Computed properties of Fe6InGe (P4/mmm)

This crystal was modelled from Fe6GaGe (P4/mmm; itself a constructed crystal) by replacing Ga by In.

r2SCAN: meta-GGA DFT (VASP), gave the structure
PBEsol: plane-wave DFT (VASP), relaxed for itself
MACE-MPA-0: machine-learned potential, relaxed for itself
GAM: plane-wave DFT (VASP), relaxed for itself

Computing times, on virtual CPUs of a shared Intel Xeon server
Method | k-points | One run
r2SCAN (VASP) | 11×11×5 | not given
PBEsol (VASP) | 11×11×5 | not given
GAM (VASP) | 11×11×5 | not given
MACE-MPA-0 | n/a | under 1 s on 1 CPU
PBEsol+DMFT (w2dynamics) | 12×12×6 | 17 min on 8 CPUs
One run is the wall time to compute the 8-atom cell from scratch, at fixed geometry with those k-points, plus any analysis of its bands, orbitals and charges, which differs between methods. DMFT's k-points and times are for primitive cells, which can have fewer atoms, and one run covers its bands and all the iterations of its loop.

r2SCAN tends to overstate a metal's moments. GAM is a nonseparable gradient functional of the Minnesota family, made for molecules, including those with transition metals. The density of states is a broadened average over interpolated bands, and can be 20% or more from the value at the Fermi level itself. Bulk Fe6InGe was computed with parallel spins. At its relaxed geometry under PBEsol, one antiparallel start ends about 235 meV per magnetic atom higher, and no other order was tried.

The crystal is tetragonal, P4/mmm (No. 123), with a = 3.768 Å, c = 7.343 Å. Its sites are Fe 1a (0, 0, 0), 1b (0, 0, 1/2), 4i (0, 1/2, 0.263); In 1c (1/2, 1/2, 0); Ge 1d (1/2, 1/2, 1/2).

At 0 K, MACE-MPA-0 finds no imaginary vibration in a supercell of 32 atoms. In r2SCAN it is unstable against its elements.

Property | Method and value
Formation energy (eV/atom) | r2SCAN gives 0.027, PBEsol gives 0.012, MACE-MPA-0 gives 0.063, GAM gives −0.016
Spin moment per atom (μB) | r2SCAN gives 1.92, PBEsol gives 1.68, GAM gives 1.99
Volume per atom (Å³) | r2SCAN gives 13.04, PBEsol gives 12.37, MACE-MPA-0 gives 13.07, GAM gives 13.48
Bulk modulus (GPa) | MACE-MPA-0 gives 157
Density of states at E_F (states/eV per atom) | r2SCAN gives 0.47, PBEsol gives 0.54, GAM gives 0.70

It has no band gap in r2SCAN, and the states at the Fermi level are mainly Fe d. Dynamical mean-field theory (PBEsol+DMFT in w2dynamics; U = 6.6 eV and J = 0.82 eV on Fe d) describes the paramagnet at 600 K. Such results depend on U and J. The paramagnet is a bad metal, in which d electrons of Fe scatter too strongly to form quasiparticles, so it has no mass enhancement. It has unscreened d moments of up to 2.1 μB.